Relaxed structures: P63/mmc Pt2B(0001) on Fd-3m Si(111)

7 cells of Pt2B(0001) on 4 of Si(111), with [1-540] along [10-1]; the film is strained by −0.7% and −0.7% in the plane and +0.9% along its normal. The learned potential PET-MAD placed the film on the substrate, for up to three pairs of terminations. DFT then relaxed up to 6 Å on each side of the interface, with the rest of the substrate held and the rest of the film rigid, and the same atoms of each slab alone.

The strained slab of P63/mmc Pt2B(0001) alone (21 B and 42 Pt atoms), relaxed in r2SCAN+rVV10:
63
Lattice="7.6806 0 0 -3.8403 6.6516 0 0 0 26.88" pbc="T T F"
Pt 3.537 0.767 6.816
Pt 6.28 1.718 6.816
Pt 1.343 2.667 6.816
Pt 4.086 3.618 6.816
Pt -0.852 4.568 6.816
Pt 1.891 5.519 6.816
Pt -3.047 6.469 6.816
B 5.186 0.45 8.189
B 0.248 1.401 8.189
B 2.991 2.35 8.19
B 5.734 3.301 8.19
B 0.797 4.251 8.189
B 3.54 5.201 8.19
B -1.398 6.151 8.189
Pt 3.531 0.771 9.654
Pt 6.275 1.72 9.655
Pt 1.336 2.671 9.655
Pt 4.08 3.621 9.655
Pt -0.858 4.571 9.655
Pt 1.885 5.521 9.654
Pt -3.052 6.471 9.655
Pt 5.181 0.449 12.04
Pt 0.243 1.399 12.04
Pt 2.986 2.349 12.04
Pt 5.729 3.3 12.04
Pt 0.792 4.25 12.04
Pt 3.535 5.2 12.04
Pt -1.402 6.15 12.04
B 3.535 0.765 13.441
B 6.278 1.715 13.441
B 1.341 2.665 13.441
B 4.084 3.616 13.441
B -0.854 4.566 13.441
B 1.889 5.516 13.441
B -3.048 6.466 13.441
Pt 5.181 0.448 14.841
Pt 0.243 1.398 14.841
Pt 2.986 2.349 14.841
Pt 5.729 3.299 14.841
Pt 0.792 4.249 14.841
Pt 3.535 5.199 14.841
Pt -1.403 6.149 14.841
Pt 3.537 0.767 17.23
Pt 6.28 1.717 17.23
Pt 1.343 2.667 17.23
Pt 4.086 3.618 17.23
Pt -0.852 4.568 17.23
Pt 1.891 5.518 17.23
Pt -3.046 6.468 17.23
B 5.184 0.445 18.694
B 0.246 1.395 18.694
B 2.989 2.346 18.694
B 5.732 3.296 18.694
B 0.795 4.246 18.694
B 3.538 5.196 18.694
B -1.4 6.146 18.694
Pt 3.534 0.757 20.054
Pt 6.277 1.707 20.054
Pt 1.339 2.657 20.054
Pt 4.082 3.608 20.054
Pt -0.855 4.558 20.054
Pt 1.888 5.508 20.054
Pt -3.05 6.458 20.054
